Relaxed structures: amorphous Al55Hf26Ti19 oxide

A learned potential made each cell by melting and quenching, and DFT then relaxed it at 0 K.

A cell of the glass, with its volume free (Al20Hf10O64Ti7), relaxed in r2SCAN+rVV10:
101
Lattice="10.414 0 0 0 10.414 0 0 0 10.414" pbc="T T T"
Hf 6.749 4.903 0.193
Ti 8.442 2.01 0.511
Al 9.554 7.101 0.627
O 8.983 8.734 0.561
O 4.041 9.929 0.583
O 5.469 1.703 0.707
O 0.717 4.661 0.731
O 4.97 5.835 0.83
O 8.528 5.669 0.863
O 1.496 1.039 1.088
Hf 3.49 1.597 1.183
O 1.521 8.783 1.362
O 6.45 9.174 1.358
O 9.225 2.952 2.049
O 6.779 3.822 1.975
Al 8.129 9.518 1.985
Al 1.858 4.38 2.06
Al 9.635 4.818 2.103
O 7.496 1.03 2.228
O 3.071 3.2 2.184
O 10.374 6.787 2.194
Al 4.955 9.359 2.236
Al 0.914 10.237 2.166
Al 6.127 2.153 2.253
O 2.604 5.923 2.291
Al 4.29 6.37 2.351
O 9.632 0.044 2.481
Al 1.716 7.425 2.465
O 3.765 8.082 2.606
O 4.169 0.439 2.833
O 0.579 4.394 3.282
O 8.228 8.26 3.308
Ti 8.987 1.667 3.452
O 8.611 5.44 3.62
O 5.338 5.819 3.593
O 1.742 0.012 3.696
O 5.34 2.766 3.653
O 5.717 9.274 3.911
Hf 6.803 4.467 3.96
O 1.172 7.732 4.131
Al 3.377 9.923 4.127
Ti 9.684 7.076 4.152
O 0.086 1.959 4.331
O 7.81 2.677 4.536
Ti 7.06 8.661 4.846
O 8.125 0.129 5.059
Al 1.499 1.178 5.088
Ti 0.559 4.048 5.115
Hf 4.23 2.816 5.277
O 2.115 2.998 5.343
O 3.163 5.972 5.292
O 3.348 0.85 5.41
Al 4.906 6.056 5.511
O 6.514 6.985 5.459
Al 2.281 7.433 5.544
O 3.496 8.768 5.459
O 5.547 4.358 5.632
O 0.117 5.888 5.57
O 9.24 8.181 5.594
Al 7.519 1.663 6.04
O 5.699 1.477 6.093
O 0.705 0.033 6.204
O 9.703 3.509 6.177
Al 9.356 10.021 6.308
O 6.215 9.112 6.631
Hf 4.55 10.184 6.789
O 1.414 7.782 7.065
O 8.823 1.104 7.225
O 3.973 2.896 7.322
O 4.857 6.478 7.305
O 7.295 3.002 7.367
O 8.093 6.476 7.392
Hf 9.995 6.777 7.416
Ti 6.568 7.346 7.648
Al 1.21 9.496 7.604
O 9.684 9.041 7.862
O 2.979 9.76 7.988
O 1.03 2.312 8.102
Ti 5.68 2.655 8.125
Hf 9.422 3.011 8.093
O 10.374 4.873 8.318
Al 2.589 3.107 8.359
O 5.364 0.799 8.503
O 2.621 4.766 8.866
O 7.222 8.732 8.881
Hf 4.299 6.073 9.234
O 5.31 4.02 9.282
O 6.441 6.319 9.268
O 4.654 8.243 9.301
Al 8.767 9.448 9.34
O 1.02 10.003 9.339
O 0.012 6.982 9.529
Al 1.152 5.531 9.622
Al 1.174 1.327 9.725
O 2.874 2.02 9.713
O 7.903 3.33 9.814
Hf 2.717 8.86 9.947
Hf 5.896 9.868 9.92
O 9.935 1.93 9.952
O 2.527 6.88 9.991
O 7.857 0.426 10.051

A cell of the glass, with its volume free (Al20Hf9O62Ti7), relaxed in r2SCAN+rVV10:
98
Lattice="10.289 0 0 0 10.289 0 0 0 10.289" pbc="T T T"
O 9.86 1.193 0.133
O 2.222 6.954 0.162
O 6.546 9.944 0.383
O 8.03 6.587 0.468
Hf 0.388 8.158 0.681
O 9.546 4.001 0.77
O 4.219 5.144 0.79
O 4.233 1.884 0.867
Ti 0.301 2.575 1.187
O 4.082 9.207 1.183
Hf 8.402 0.278 1.264
Hf 6.027 3.092 1.255
Hf 3.925 7.174 1.298
O 2.075 3.846 1.454
Ti 8.734 5.446 1.583
O 0.113 6.321 1.755
O 1.683 1.369 1.95
Ti 5.617 9.584 2.009
Al 3.128 2.471 2.18
O 10.203 9.446 2.205
O 6.717 1.483 2.339
O 7.276 4.277 2.272
O 9.298 1.722 2.462
O 7.521 9.231 2.591
O 4.613 3.393 2.736
O 5.384 7.702 2.69
Hf 1.457 5.268 2.837
O 2.627 6.898 2.903
Al 1.016 0.195 3.113
O 8.364 6.177 3.347
O 0.32 3.599 3.503
O 5.226 0.078 3.78
O 2.356 9.536 3.911
O 2.9 1.868 3.989
Al 7.396 4.813 4.006
Al 6.555 1.442 4.142
Al 9.414 2.349 4.13
Al 7.912 9.062 4.245
O 2.688 4.344 4.271
O 5.736 5.368 4.267
Al 5.448 7.122 4.336
Al 4.519 4.029 4.405
Al 3.652 0.345 4.515
O 0.643 6.26 4.516
O 0.34 1.034 4.606
O 7.805 3.082 4.591
Al 9.256 6.638 4.788
O 9.453 8.428 4.818
O 7.928 0.445 4.903
Ti 1.622 2.908 4.913
Hf 1.964 7.734 4.94
O 5.337 2.431 5.013
O 3.902 7.237 5.175
O 6.802 7.975 5.154
O 8.281 5.389 5.66
O 9.984 3.06 5.917
O 3.788 0.476 6.246
O 4.314 4.406 6.208
Al 8.304 3.747 6.388
O 1.298 9.202 6.41
Hf 9.61 10.203 6.424
O 2.222 2.868 6.601
Al 3.882 6.032 6.695
O 2.089 6.512 6.66
Hf 4.739 2.573 6.93
Al 6.954 7.746 6.96
O 5.399 6.843 7.13
O 6.719 3.219 7.247
O 8.656 8.564 7.202
Al 2.705 9.864 7.33
O 8.047 0.722 7.683
O 0.324 1.026 7.791
Hf 0.647 3.168 7.924
O 6.137 9.007 8.042
O 8.992 3.748 8.114
O 3.22 8.381 8.141
O 7.582 6.671 8.305
O 5.26 1.232 8.461
Ti 1.85 6.785 8.504
Al 4.828 7.847 8.495
O 3.634 5.862 8.553
O 2.696 0.691 8.661
Ti 6.788 0.294 8.847
O 3.9 3.256 8.832
O 1.389 4.899 8.756
Al 8.807 7.824 8.818
Al 7.498 3.237 8.882
O 0.139 7.253 8.983
Al 1.03 0.729 9.448
Al 3.865 1.587 9.509
O 1.4 2.528 9.721
Al 6.692 6.111 9.719
Ti 3.043 4.56 9.818
O 6.577 4.375 9.874
O 5.381 7.233 10.036
O 7.277 1.959 10.084
O 8.932 9.006 10.13
O 1.429 9.501 10.162

A cell of the glass, with its volume free (Al20Hf9O62Ti7), relaxed in r2SCAN+rVV10:
98
Lattice="10.5045 0 0 0 10.5045 0 0 0 10.5045" pbc="T T T"
O 0.95 1.009 0.145
Al 10.49 4.189 0.052
Al 2.345 6.485 0.13
O 6.348 4.485 0.509
Hf 4.644 9.986 0.543
O 1.552 4.857 0.683
O 3.895 3.291 0.846
Al 5.488 5.993 0.784
O 8.591 8.226 0.807
Hf 5.677 2.699 1.107
O 6.291 8.972 1.055
O 10.144 3.148 1.437
O 0.534 9.258 1.649
Al 0.628 1.624 1.723
O 2.922 10.066 1.693
Al 2.591 3.871 1.803
O 2.486 7.055 1.944
Al 7.635 8.816 2.194
O 5.036 0.595 2.327
O 7.373 2.289 2.301
O 5.034 6.503 2.378
O 2.086 2.263 2.49
Al 8.988 2.708 2.685
Ti 1.796 8.898 2.802
O 7.494 5.324 2.866
O 9.923 1.208 2.955
O 7.492 10.287 3.162
Al 6.418 1.204 3.339
O 5.106 2.718 3.289
O 3.079 4.693 3.326
Ti 3.339 6.608 3.461
Hf 3.387 1.017 3.589
Al 6.275 6.322 3.622
O 7.154 7.847 3.611
O 3.736 8.488 3.775
O 1.639 10.477 3.875
O 1.256 7.537 3.992
O 9.517 9.022 4.051
O 9.209 3.597 4.186
Al 8.476 5.19 4.23
Al 4.422 3.861 4.464
O 5.076 5.547 4.706
Hf 10.332 0.379 4.787
O 3.288 2.539 5.045
O 9.906 5.845 5.021
Hf 7.423 9.385 5.025
O 6.314 0.894 5.065
Ti 10.432 7.871 5.151
O 0.489 2.229 5.476
Al 10.416 3.985 5.519
O 7.434 5.736 5.569
O 2.99 6.912 5.625
Ti 3.983 8.675 5.635
O 3.548 10.486 5.574
O 5.749 8.663 5.846
O 8.711 0.152 6.017
O 5.518 3.518 6.064
O 0.489 9.398 6.103
Al 2.028 2.639 6.234
O 1.581 4.368 6.292
O 8.602 8.099 6.281
Al 6.016 1.89 6.471
Al 6.001 5.195 6.498
O 9.391 4.141 6.955
Ti 2.021 6.131 6.958
O 0.358 6.863 7.013
Hf 8.828 6.225 7.111
O 4.945 6.199 7.398
O 3.464 8.788 7.531
O 5.075 0.851 7.599
Ti 3.387 0.139 7.717
O 2.108 1.616 7.651
O 7.244 1.869 7.743
Hf 9.485 9.615 7.726
O 7.316 5.202 8.04
O 9.758 1.193 8.088
Ti 8.865 2.815 8.219
O 2.506 6.402 8.634
O 0.732 9.88 8.705
Al 6.45 0.492 8.78
Hf 4.483 7.38 8.842
O 8.902 7.674 8.761
Al 0.789 1.484 8.937
O 7.907 9.985 9.037
O 0.269 3.206 9.134
O 5.631 9.159 9.169
O 3.274 0.18 9.527
O 8.213 3.313 9.774
Al 7.555 5.026 9.811
O 6.553 6.782 10.048
Al 7.233 8.51 9.984
O 5.797 1.131 10.317
O 9.287 5.525 10.324
Al 9.671 7.254 10.329
O 0.866 7.498 10.322
O 4.058 5.984 10.369
O 3.345 8.348 10.371
Hf 1.631 9.484 10.432

A cell of the glass, with its volume free (Al20Hf9O62Ti7), relaxed in r2SCAN+rVV10:
98
Lattice="10.4826 0 0 0 10.4826 0 0 0 10.4826" pbc="T T T"
Al 0.866 8.665 0.008
O 7.233 0.289 0.337
Al 1.549 1.218 0.298
O 8.681 3.914 0.278
Al 5.71 7.21 0.306
Al 8.869 7.865 0.313
Al 10.315 3.295 0.51
Hf 4.934 4.228 0.483
O 1.184 7.014 0.738
O 10.295 1.56 0.913
O 3.084 5.118 0.895
O 1.648 9.936 1.01
O 6.468 5.509 1.118
O 9.746 9.161 1.111
O 9.123 6.419 1.337
O 0.571 4.464 1.624
Al 8.089 4.97 1.631
O 2.451 1.917 1.722
O 4.53 7.486 1.671
Al 6.576 0.147 1.923
Al 9.632 0.264 1.862
O 4.71 10.335 1.861
Al 0.309 6.28 2.143
O 4.421 3.392 2.181
Hf 2.367 4.015 2.57
O 6.164 1.696 2.75
Al 1.379 9.482 2.703
O 8.195 0.349 2.823
Hf 4.099 1.486 2.871
Ti 4.616 8.69 2.935
O 6.439 9.048 2.853
O 8.37 3.781 3.068
O 0.71 7.906 3.07
O 0.247 0.205 3.293
O 2.453 5.733 3.512
O 2.884 9.756 3.565
O 10.144 5.691 3.756
O 8.352 7.588 3.941
Ti 7.48 2.143 3.993
O 0.933 3.455 4.098
Ti 7.84 9.222 4.186
O 3.369 2.82 4.342
Al 9.741 4.047 4.26
O 4.324 7.932 4.745
O 4.855 5.213 4.836
Hf 10.231 7.379 4.808
O 4.6 0.524 4.969
O 7.464 0.636 5.135
Al 10.381 0.565 5.056
O 9.411 2.159 5.057
O 6.346 2.974 5.058
O 9.621 9.387 5.244
O 1.679 1.041 5.347
Hf 3.023 6.301 5.326
Al 3.015 10.261 5.272
Al 1.917 2.899 5.449
Ti 4.684 3.692 5.522
O 6.658 8.914 5.512
O 1.474 7.385 5.804
O 9.1 4.479 6.001
Ti 6.025 0.215 6.196
O 2.694 4.41 6.22
Al 5.437 7.848 6.21
O 6.633 6.531 6.597
O 9.307 7.167 6.724
Al 9.508 2.848 6.76
Al 8.229 5.793 6.884
O 2.574 9.839 6.904
O 10.418 0.352 7.025
O 0.817 2.79 6.982
O 4.267 6.717 7.094
O 5.12 9.314 7.314
Al 1.622 0.91 7.367
O 3.197 2.032 7.367
O 5.093 3.947 7.408
Hf 9.535 9.061 7.499
O 6.095 1.329 7.581
Ti 5.549 5.62 7.907
O 7.794 9.655 7.878
O 8.733 2.64 8.237
Hf 2.222 3.665 8.341
O 7.491 5.155 8.392
Al 4.873 2.232 8.576
Hf 3.498 9.611 8.715
O 1.973 5.581 8.805
O 1.832 0.463 9.143
Al 7.768 3.594 9.254
O 9.976 8.286 9.338
Hf 6.406 9.92 9.305
O 4.645 0.625 9.432
O 2.288 8.219 9.461
O 3.744 3.267 9.565
O 4.849 5.994 9.675
O 1.094 2.933 9.826
O 6.162 3.098 9.753
O 4.939 8.571 9.783
Ti 2.648 6.455 10.153
O 7.226 8.01 10.321

A cell of the glass, with its volume free (Al20Hf10O64Ti7), relaxed in r2SCAN+rVV10:
101
Lattice="10.4346 0 0 0 10.4346 0 0 0 10.4346" pbc="T T T"
Al 6.337 5.089 0.204
Ti 0.579 5.787 0.19
O 7.258 6.638 0.208
O 4.394 8.083 0.356
O 2.213 9.916 0.836
Hf 3.479 5.725 1.018
O 9.546 5.856 1.316
O 5.98 10.412 1.337
O 6.337 3.735 1.415
Hf 6.353 8.096 1.378
O 8.793 2.441 1.54
O 1.574 4.886 1.524
Al 3.202 8.665 1.566
Al 7.591 0.94 1.742
O 3.736 3.808 1.719
O 5.44 6.035 1.722
Hf 4.979 2.146 1.831
O 1.04 2.26 2.187
O 2.997 7.137 2.409
Al 2.245 3.493 2.612
O 0.235 9.635 2.651
Hf 1.729 0.363 2.783
Al 9.898 2.764 2.797
Al 6.014 4.749 2.818
O 7.941 7.826 2.767
O 6.583 1.817 3.007
Ti 9.072 5.963 3.026
O 3.282 9.564 3.05
O 8.181 10.389 3.047
O 3.464 1.754 3.159
O 5.442 8.196 3.213
Al 9.247 8.963 3.358
O 9.722 4.322 3.605
O 7.264 5.626 3.634
O 10.081 7.213 3.879
O 5.032 4.011 4.008
Al 6.56 7.221 4.19
O 9.528 1.891 4.258
O 2.066 3.56 4.378
Hf 3.583 7.983 4.385
Hf 7.608 1.191 4.717
O 1.592 0.801 4.85
O 2.455 6.326 4.928
O 1.633 8.641 5.123
O 9.386 9.457 5.105
O 5.106 6.793 5.243
Al 0.826 7.041 5.213
Hf 3.192 1.97 5.281
O 7.511 3.353 5.254
O 5.42 1.73 5.465
Ti 5.75 3.532 5.598
O 4.117 9.649 5.571
Al 0.617 9.982 5.643
Hf 9.672 3.354 5.741
Al 2.185 4.77 5.709
O 0.361 5.231 5.725
O 7.396 7.41 5.722
O 6.869 10.062 5.77
Al 8.117 8.88 6.185
O 3.69 3.834 6.258
O 8.698 1.632 6.616
Ti 5.145 10.38 6.797
O 0.852 2.945 6.907
Al 5.826 7.063 6.866
O 0.178 7.368 6.887
O 3.71 1.315 7.178
O 8.991 4.612 7.289
O 0.124 10.196 7.296
O 5.856 4.296 7.355
O 2.062 5.354 7.491
O 5.39 8.636 7.584
Ti 0.202 5.629 7.652
O 4.236 6.551 7.761
O 8.522 8.817 7.893
Al 7.425 4.786 8.012
Ti 3.894 4.69 8.066
O 7.048 6.493 8.095
O 6.68 0.601 8.16
Hf 8.839 0.58 8.325
Al 10.431 8.571 8.252
Al 1.02 2.828 8.688
O 1.826 8.82 8.701
Hf 3.703 8.17 8.849
O 2.908 3.349 8.861
Al 3.512 1.571 8.959
O 4.231 10.2 8.991
O 9.733 2.234 9.17
O 9.847 6.965 9.203
Al 7.954 7.573 9.217
O 1.783 1.306 9.327
O 0.442 4.502 9.346
O 7.544 4.121 9.633
O 10.033 9.78 9.682
Ti 5.978 0.145 9.793
O 4.737 5.102 9.821
Al 1.292 10.155 9.812
O 7.013 8.96 10.01
O 2.208 6.638 10.129
O 7.63 1.183 10.323
O 4.76 1.765 10.277
Al 8.475 2.771 10.288
